Relaxed surfaces of Ti19GeS36 (P-3m1)

Miller indices refer to the conventional cell with roughly a = 10.3 Å, c = 12.2 Å. A slab's termination, or an adsorbate's site, needn't be the most stable one. Unless it was free, the lattice is the bulk crystal's, which may come from another functional.

A (10-12) slab (3 Ge, 108 S and 57 Ti atoms), relaxed in r2SCAN:
168
Lattice="10.2784 0 0 0 21.5617 0 0 0 30.8094" pbc="T T F"
S 1.776 3.78 7.412
S 8.502 3.78 7.412
S 5.139 3.724 7.498
Ti 0 5.149 8.227
S 5.139 6.856 8.245
Ti 3.467 5.251 8.34
Ti 6.811 5.251 8.34
S 1.658 6.879 8.595
S 8.621 6.879 8.595
S 0 1.225 9.005
S 3.439 1.182 9.027
S 6.839 1.182 9.027
S 1.696 12.072 9.068
S 8.583 12.072 9.068
S 5.139 12.158 9.078
Ti 1.759 2.694 9.692
Ti 5.139 2.749 9.722
Ti 8.52 2.694 9.692
Ti 3.32 13.541 10.004
Ti 6.958 13.541 10.004
Ti 0 13.599 10.005
S 1.708 15.177 10.1
S 8.57 15.177 10.1
S 5.139 15.11 10.21
S 0 4.41 10.4
S 3.432 4.386 10.431
S 6.846 4.386 10.431
Ti 0 6.917 10.363
S 0 9.397 10.492
Ge 5.139 17.48 10.492
S 3.428 9.422 10.553
S 6.85 9.422 10.553
S 1.734 20.294 10.672
S 5.139 20.342 10.697
S 8.545 20.294 10.672
Ti 1.74 10.97 11.242
Ti 5.139 10.961 11.191
Ti 8.538 10.97 11.242
Ti 0 0.281 11.288
Ti 3.436 0.37 11.317
Ti 6.843 0.37 11.317
S 1.699 1.943 11.929
S 8.579 1.943 11.929
S 5.139 1.949 11.978
S 0 12.569 12.035
S 3.409 12.575 12.052
S 6.869 12.575 12.052
S 1.721 6.855 12.155
S 5.139 6.893 12.206
S 8.558 6.855 12.155
S 0 17.79 12.308
S 3.463 17.78 12.285
S 6.815 17.78 12.285
Ti 0 8.445 12.749
Ti 3.487 8.496 12.828
Ti 6.791 8.496 12.828
Ti 1.655 19.4 12.909
Ti 8.624 19.4 12.909
Ti 5.139 19.515 13.003
S 1.73 10.1 13.472
S 5.139 10.115 13.464
S 8.548 10.1 13.472
S 0 21.017 13.552
S 3.402 21.077 13.646
S 6.876 21.077 13.646
S 0 4.448 13.914
S 3.427 4.452 13.917
S 6.851 4.452 13.917
S 1.708 15.343 14.004
S 8.571 15.343 14.004
S 5.139 15.359 14.016
Ti 1.718 6.016 14.542
Ti 8.561 6.016 14.542
Ti 5.139 6.075 14.535
Ti 3.392 16.909 14.636
Ti 6.886 16.909 14.636
Ti 0 16.992 14.622
S 0 7.674 15.105
S 3.413 7.678 15.085
S 6.865 7.678 15.085
S 1.728 18.574 15.181
S 8.55 18.574 15.181
S 5.139 18.61 15.279
Ge 0 10.294 15.405
Ti 5.139 21.075 15.405
S 5.139 1.978 15.53
S 1.728 2.014 15.628
S 8.55 2.014 15.628
S 0 12.914 15.704
S 3.413 12.91 15.724
S 6.865 12.91 15.724
Ti 0 3.596 16.188
Ti 3.392 3.679 16.173
Ti 6.886 3.679 16.173
Ti 5.139 14.513 16.275
Ti 1.718 14.573 16.267
Ti 8.561 14.573 16.267
S 1.708 5.245 16.805
S 5.139 5.229 16.793
S 8.571 5.245 16.805
S 0 16.14 16.895
S 3.427 16.136 16.893
S 6.851 16.136 16.893
S 3.402 21.073 17.164
S 6.876 21.073 17.164
S 1.73 10.488 17.337
S 5.139 10.474 17.345
S 8.548 10.488 17.337
S 0 21.133 17.258
Ti 5.139 1.073 17.807
Ti 1.655 1.188 17.9
Ti 8.624 1.188 17.9
Ti 3.487 12.092 17.981
Ti 6.791 12.092 17.981
Ti 0 12.143 18.06
S 0 2.798 18.502
S 3.463 2.808 18.524
S 6.815 2.808 18.524
S 5.139 13.695 18.604
S 1.721 13.733 18.654
S 8.558 13.733 18.654
S 0 8.019 18.775
S 3.409 8.013 18.757
S 6.869 8.013 18.757
S 5.139 18.639 18.831
S 1.699 18.645 18.881
S 8.579 18.645 18.881
Ti 3.436 20.218 19.493
Ti 6.843 20.218 19.493
Ti 0 20.308 19.522
Ti 1.74 9.618 19.568
Ti 5.139 9.627 19.619
Ti 8.538 9.618 19.568
S 5.139 0.247 20.112
S 1.734 0.294 20.137
S 8.545 0.294 20.137
Ge 5.139 3.108 20.317
S 0 11.191 20.318
S 3.428 11.167 20.256
S 6.85 11.167 20.256
Ti 0 13.671 20.447
S 0 16.178 20.41
S 3.432 16.202 20.379
S 6.846 16.202 20.379
S 5.139 5.478 20.599
S 1.708 5.411 20.71
S 8.57 5.411 20.71
Ti 0 6.989 20.805
Ti 3.32 7.048 20.806
Ti 6.958 7.048 20.806
Ti 5.139 17.84 21.087
Ti 1.759 17.894 21.117
Ti 8.52 17.894 21.117
S 5.139 8.43 21.731
S 1.696 8.516 21.741
S 8.583 8.516 21.741
S 0 19.363 21.804
S 3.439 19.406 21.782
S 6.839 19.406 21.782
S 1.658 13.709 22.215
S 8.621 13.709 22.215
Ti 3.467 15.337 22.469
Ti 6.811 15.337 22.469
S 5.139 13.732 22.565
Ti 0 15.439 22.582
S 5.139 16.864 23.312
S 1.776 16.808 23.398
S 8.502 16.808 23.398

A (10-11) slab (4 Ge, 144 S and 76 Ti atoms), relaxed in r2SCAN:
224
Lattice="15.9253 0 0 -6.6338 19.4569 0 0 0 29.0669" pbc="T T F"
Ge 4.564 1.557 7.541
S 0.121 7.296 7.811
S -2.078 13.755 7.817
S 14.116 3.017 7.934
S 1.289 4.093 7.945
S 12.982 6.239 7.933
S 11.885 9.482 7.907
S -0.947 10.537 7.909
S 10.774 12.719 7.934
S 9.703 15.962 7.935
S -3.112 17.004 7.946
S 8.736 19.267 7.925
S 2.415 0.823 7.978
Ti -0.739 5.224 8.311
Ti -1.844 8.447 8.285
Ti -2.935 11.644 8.287
Ti -4.026 14.868 8.313
Ti 0.313 2.073 8.357
Ti -5.12 18.005 8.357
S 6.856 7.76 8.935
S 3.531 17.5 8.929
S 5.988 0.235 9.099
S 4.886 3.473 9.098
S 9.174 1.355 9.23
S 8.093 4.53 9.233
S 3.796 6.736 9.236
S 2.754 9.938 9.173
S 5.88 11.1 9.23
S 1.615 13.269 9.173
S 4.8 14.262 9.228
S 0.482 16.442 9.233
Ti 7.084 2.415 9.482
Ti 5.942 5.748 9.472
Ti 4.883 8.886 9.542
Ti 3.696 12.121 9.473
Ti 2.657 15.404 9.539
Ti 1.58 18.535 9.468
S 12.762 0.718 10.202
S 11.568 3.938 10.156
S 10.508 7.206 10.214
S 9.403 10.443 10.213
S 8.25 13.678 10.158
S 7.227 16.954 10.202
Ti 12.669 6.19 10.29
Ti 11.541 9.366 10.297
Ti 10.492 12.568 10.292
Ti 8.265 19.106 10.316
Ti 13.777 2.874 10.358
Ti 9.348 15.866 10.359
S 0.098 1.887 10.605
S -1.043 5.111 10.569
S -2.124 8.338 10.558
S -3.222 11.558 10.56
S -4.335 14.772 10.571
S -5.403 18.023 10.605
Ti 9.292 3.166 10.863
Ti 5.971 12.896 10.855
S 3.744 1.277 11.564
S 2.603 4.499 11.583
S 1.5 7.744 11.58
S 0.438 11.009 11.555
S -0.716 14.242 11.58
S -1.825 17.485 11.584
Ti 5.831 0.154 11.73
Ti 4.71 3.441 11.731
S 5.894 5.628 11.734
Ti 3.65 6.658 11.692
Ti 2.53 9.864 11.676
Ti 1.396 13.194 11.676
Ti 0.322 16.415 11.689
S 1.47 18.6 11.731
S 7.057 2.404 11.774
S 4.806 8.865 11.791
S 3.739 12.137 11.764
S 2.585 15.376 11.788
S 10.389 1.711 12.559
Ti 11.433 3.894 12.609
S 9.267 4.977 12.565
S 8.221 8.232 12.613
S 7.06 11.451 12.565
Ti 8.117 13.63 12.609
S 5.955 14.717 12.559
S 4.918 17.966 12.592
Ti 12.656 0.634 12.662
S 13.703 2.865 12.745
S 12.576 6.109 12.725
Ti 10.398 7.222 12.662
S 11.491 9.348 12.733
Ti 9.323 10.364 12.661
S 10.374 12.573 12.727
S 9.284 15.833 12.746
Ti 7.09 16.952 12.662
S 8.203 19.085 12.735
Ti 3.675 1.253 14.046
S 1.53 2.337 14
Ti 2.639 4.504 14.014
S 0.441 5.58 13.987
Ti 1.535 7.769 14.012
S -0.658 8.817 13.996
S 2.596 9.938 14.039
Ti 0.383 10.99 14.023
S -1.769 12.075 13.995
S 1.494 13.175 14.04
Ti -0.67 14.245 14.009
S -2.875 15.309 13.991
Ti -1.791 17.504 14.012
S -3.995 18.541 14.001
S 5.909 0.214 14.065
S 4.808 3.441 14.064
S 3.693 6.681 14.071
S 0.372 16.424 14.069
Ge 13.929 4.792 14.536
Ge 10.629 14.44 14.531
S 8.26 2.808 14.998
S 7.139 6.057 15.027
Ti 8.249 8.242 15.044
S 6.036 9.295 15.028
S 4.939 12.551 14.996
S 3.825 15.791 15.003
Ti 4.958 17.979 15.021
S 2.723 19.019 15.002
S 12.628 0.691 15.066
Ti 10.423 1.728 15.055
S 11.507 3.923 15.076
Ti 9.302 4.988 15.058
S 10.401 7.157 15.072
S 9.291 10.415 15.071
Ti 7.097 11.463 15.055
S 8.192 13.652 15.08
Ti 5.994 14.728 15.053
S 7.103 16.896 15.067
S 0.429 0.148 16.332
S -0.652 3.399 16.32
S -1.741 6.659 16.34
S -2.859 9.884 16.334
S -3.943 13.124 16.342
S -5.071 16.368 16.322
Ti 1.542 2.28 16.405
Ti -0.69 8.868 16.406
Ti -1.766 12.01 16.405
Ti -4.024 18.598 16.405
S 3.714 1.266 16.475
S 2.678 4.515 16.508
Ti 0.516 5.602 16.458
S 1.572 7.782 16.502
S 0.412 11.001 16.454
S -0.634 14.255 16.502
Ti -2.801 15.338 16.458
S -1.756 17.521 16.507
S 7.162 0.632 17.336
S 6.047 3.856 17.279
S 4.893 7.095 17.303
S 3.826 10.368 17.276
S 2.738 13.604 17.333
Ti 3.922 15.792 17.336
S 1.575 16.828 17.293
Ti 2.802 19.079 17.337
Ti 8.31 2.817 17.378
Ti 7.236 6.039 17.391
Ti 6.103 9.368 17.391
Ti 4.982 12.575 17.375
S 10.458 1.747 17.483
S 9.349 4.99 17.487
S 8.195 8.223 17.512
S 7.132 11.488 17.487
S 6.029 14.733 17.484
S 4.889 17.956 17.503
Ti 2.661 6.336 18.211
Ti -0.66 16.066 18.204
S 14.036 1.209 18.462
S 12.968 4.46 18.495
S 11.854 7.674 18.507
S 10.756 10.894 18.509
S 9.676 14.121 18.498
S 8.534 17.346 18.462
Ti -0.715 3.366 18.708
Ti -5.145 16.358 18.709
Ti 0.367 0.127 18.751
Ti -1.86 6.664 18.775
Ti -2.908 9.867 18.77
Ti -4.036 13.042 18.777
S 1.405 2.278 18.865
S 0.383 5.554 18.909
S -0.771 8.789 18.854
S -1.876 12.026 18.852
S -2.935 15.295 18.911
S -4.13 18.514 18.865
Ti 5.975 3.828 19.528
Ti 3.75 10.346 19.525
Ti 7.053 0.698 19.598
Ti 4.936 7.111 19.594
Ti 2.69 13.484 19.595
Ti 1.548 16.817 19.585
S 8.15 2.791 19.833
S 3.833 4.97 19.839
S 2.753 8.132 19.837
S 4.837 12.496 19.831
S 0.539 14.702 19.834
S -0.541 17.877 19.837
S 7.017 5.964 19.894
S 5.879 9.294 19.894
S 3.747 15.759 19.969
S 2.645 18.997 19.968
S 5.101 1.733 20.138
S 1.777 11.472 20.132
Ti 13.752 1.227 20.71
Ti 8.319 17.16 20.71
Ti 12.659 4.364 20.754
Ti 11.567 7.588 20.779
Ti 10.476 10.785 20.782
Ti 9.372 14.008 20.756
S 11.745 2.229 21.121
S -1.071 3.271 21.131
S -2.141 6.513 21.133
S -4.349 12.993 21.134
S 7.343 15.139 21.122
S -5.484 16.216 21.132
S 6.218 18.41 21.089
S 9.188 19.423 21.142
S 10.711 5.477 21.25
S 9.579 8.696 21.158
S -3.253 9.75 21.16
S 8.511 11.936 21.256
Ge 4.069 17.675 21.525

A (10-10) slab (2 Ge, 72 S and 38 Ti atoms), relaxed in r2SCAN:
112
Lattice="10.2784 0 0 0 12.1643 0 0 0 31.5105" pbc="T T F"
S 5.139 3.42 6.998
S 5.139 9.931 7.055
S 1.715 4.042 7.181
S 8.564 4.042 7.181
S 1.703 10.351 7.183
S 8.575 10.351 7.183
Ti 3.331 3.028 8.402
Ti 6.947 3.028 8.402
Ti 3.343 9.405 8.42
Ti 6.935 9.405 8.42
Ti 0 3.119 8.463
Ti 0 9.415 8.49
S 1.689 1.543 9.291
S 8.59 1.543 9.291
S 5.139 7.827 9.335
S 1.714 7.867 9.294
S 8.565 7.867 9.294
S 5.139 1.398 9.367
S 3.429 4.338 10.306
S 6.85 4.338 10.306
S 3.391 10.748 10.338
S 6.887 10.748 10.338
S 0 4.398 10.362
S 0 10.68 10.389
Ge 5.139 6.269 11.209
Ti 5.139 0.025 11.356
Ti 5.139 2.815 11.355
Ti 1.663 2.896 11.362
Ti 8.615 2.896 11.362
Ti 1.657 9.167 11.394
Ti 8.621 9.167 11.394
Ti 5.139 9.336 11.37
S 3.4 1.435 12.33
S 6.878 1.435 12.33
S 0 1.496 12.309
S 0 7.745 12.31
S 3.428 7.798 12.308
S 6.85 7.798 12.308
S 1.727 4.333 13.258
S 5.139 4.32 13.279
S 8.551 4.333 13.258
S 1.714 10.616 13.284
S 8.564 10.616 13.284
S 5.139 10.714 13.328
Ti 0 2.969 14.306
Ti 0 9.23 14.295
Ti 3.383 9.205 14.339
Ti 6.895 9.205 14.339
Ti 3.43 2.951 14.354
Ti 6.848 2.951 14.354
S 1.713 1.527 15.265
S 5.139 1.518 15.276
S 8.566 1.527 15.265
S 1.707 7.77 15.265
S 5.139 7.801 15.26
S 8.571 7.77 15.265
S 3.432 4.394 16.246
S 6.846 4.394 16.246
S 0 10.646 16.235
S 3.427 10.637 16.246
S 6.852 10.637 16.246
S 0 4.363 16.251
Ti 5.139 2.934 17.216
Ti 1.756 2.96 17.171
Ti 8.523 2.96 17.171
Ti 1.709 9.213 17.156
Ti 5.139 9.196 17.204
Ti 8.57 9.213 17.156
S 0 1.451 18.182
S 3.425 1.549 18.227
S 6.853 1.549 18.227
S 0 7.844 18.231
S 3.412 7.831 18.253
S 6.866 7.831 18.253
S 1.711 4.366 19.203
S 5.139 4.42 19.2
S 8.567 4.366 19.203
S 1.739 10.73 19.181
S 5.139 10.668 19.201
S 8.539 10.73 19.181
Ti 0 2.829 20.141
Ti 3.482 2.998 20.116
Ti 6.796 2.998 20.116
Ti 3.476 9.268 20.148
Ti 6.803 9.268 20.148
Ti 0 9.349 20.155
Ti 0 12.14 20.155
Ge 0 5.896 20.302
S 5.139 1.484 21.122
S 5.139 7.766 21.149
S 1.748 1.416 21.172
S 8.531 1.416 21.172
S 1.71 7.826 21.205
S 8.568 7.826 21.205
S 0 10.767 22.143
S 0 4.337 22.175
S 3.426 4.298 22.217
S 6.853 4.298 22.217
S 3.45 10.621 22.22
S 6.828 10.621 22.22
Ti 5.139 2.749 23.021
Ti 5.139 9.045 23.048
Ti 1.796 2.759 23.09
Ti 8.483 2.759 23.09
Ti 1.808 9.136 23.109
Ti 8.471 9.136 23.109
S 3.436 1.813 24.328
S 6.842 1.813 24.328
S 3.424 8.122 24.329
S 6.854 8.122 24.329
S 0 2.233 24.455
S 0 8.745 24.512

A (10-11) slab (2 Ge, 72 S and 38 Ti atoms), relaxed in r2SCAN with the first 43 atoms held:
112
Lattice="10.2784 0 0 5.1392 15.0733 0 0 0 28.5685" pbc="T T F"
Ti 5.139 5.729 11.627
Ti 8.521 5.664 11.633
Ti 12.036 5.664 11.633
S 3.422 7.418 11.634
S 6.857 7.418 11.634
S 10.278 7.471 11.696
S 8.551 10.396 12.601
S 12.006 10.396 12.601
S 5.139 10.469 12.648
Ti 10.278 12.102 12.614
Ti 6.793 12.202 12.666
Ti 13.764 12.202 12.666
S 5.139 13.923 12.708
S 8.563 13.903 12.705
S 11.994 13.903 12.705
Ti 3.411 3.973 13.944
Ti 6.867 3.973 13.944
S 1.729 2.225 13.977
S 5.139 2.229 13.965
S 8.549 2.225 13.977
Ti 10.278 3.912 13.974
S 5.139 5.661 14.035
S 8.568 5.658 14.028
S 11.989 5.658 14.028
Ge 10.278 14.725 14.533
S 3.429 8.719 15.039
S 6.85 8.719 15.039
S 10.278 8.716 15.032
Ti 8.55 10.404 15.123
Ti 12.007 10.404 15.123
Ti 5.139 10.465 15.093
S 10.278 12.148 15.102
S 6.868 12.152 15.09
S 13.688 12.152 15.09
S 3.424 0.474 16.362
S 6.855 0.474 16.362
S 10.278 0.454 16.359
Ti 1.654 2.175 16.401
Ti 8.625 2.175 16.401
S 10.278 3.908 16.419
Ti 5.139 2.275 16.453
S 3.412 3.981 16.466
S 6.866 3.981 16.466
Ge 10.278 4.836 7.482
S 3.44 2.557 7.91
S 6.839 2.557 7.91
S 8.578 14.35 7.907
S 11.978 14.35 7.907
S 5.139 14.483 7.888
S 10.278 2.574 7.963
Ti 1.839 0.969 8.336
Ti 5.139 1.012 8.321
Ti 8.44 0.969 8.336
S 5.139 9.004 8.798
S 8.571 5.784 9.018
S 11.986 5.784 9.018
S 5.139 5.776 9.144
S 8.588 9.178 9.217
S 11.969 9.178 9.217
Ti 3.492 7.494 9.366
Ti 6.786 7.494 9.366
Ti 10.278 7.548 9.403
S 10.278 12.227 10.147
S 6.839 12.297 10.201
S 13.717 12.297 10.201
Ti 5.139 13.982 10.29
Ti 8.538 13.974 10.325
Ti 12.019 13.974 10.325
S 1.737 0.708 10.579
S 5.139 0.677 10.565
S 8.541 0.708 10.579
Ti 10.278 9.838 10.868
S 3.434 3.983 11.533
S 6.845 3.983 11.533
S 10.278 4.031 11.509
S 5.139 6.907 17.298
S 8.576 6.934 17.279
S 11.981 6.934 17.279
Ti 10.278 8.723 17.419
Ti 3.387 8.763 17.422
Ti 6.892 8.763 17.422
S 5.139 10.391 17.545
S 8.568 10.431 17.531
S 11.989 10.431 17.531
Ti 5.139 4.539 18.17
S 6.849 13.701 18.569
S 10.278 13.724 18.576
S 13.708 13.701 18.569
Ti 3.382 0.395 18.812
Ti 6.896 0.395 18.812
Ti 10.278 0.429 18.82
S 1.713 2.109 18.84
S 8.566 2.109 18.84
S 5.139 2.157 18.893
Ti 8.606 6.816 19.538
Ti 11.95 6.816 19.538
Ti 5.139 6.928 19.594
S 3.478 5.183 19.816
S 6.8 5.183 19.816
S 10.278 8.54 19.828
S 3.373 8.509 19.909
S 6.906 8.509 19.909
S 10.278 5.335 20.16
Ti 10.278 13.456 20.849
Ti 6.848 13.442 20.852
Ti 13.709 13.442 20.852
S 3.42 0.142 21.166
S 6.858 0.142 21.166
S 10.278 0.136 21.178
S 5.139 11.957 21.302
S 8.567 11.978 21.333
S 11.99 11.978 21.333
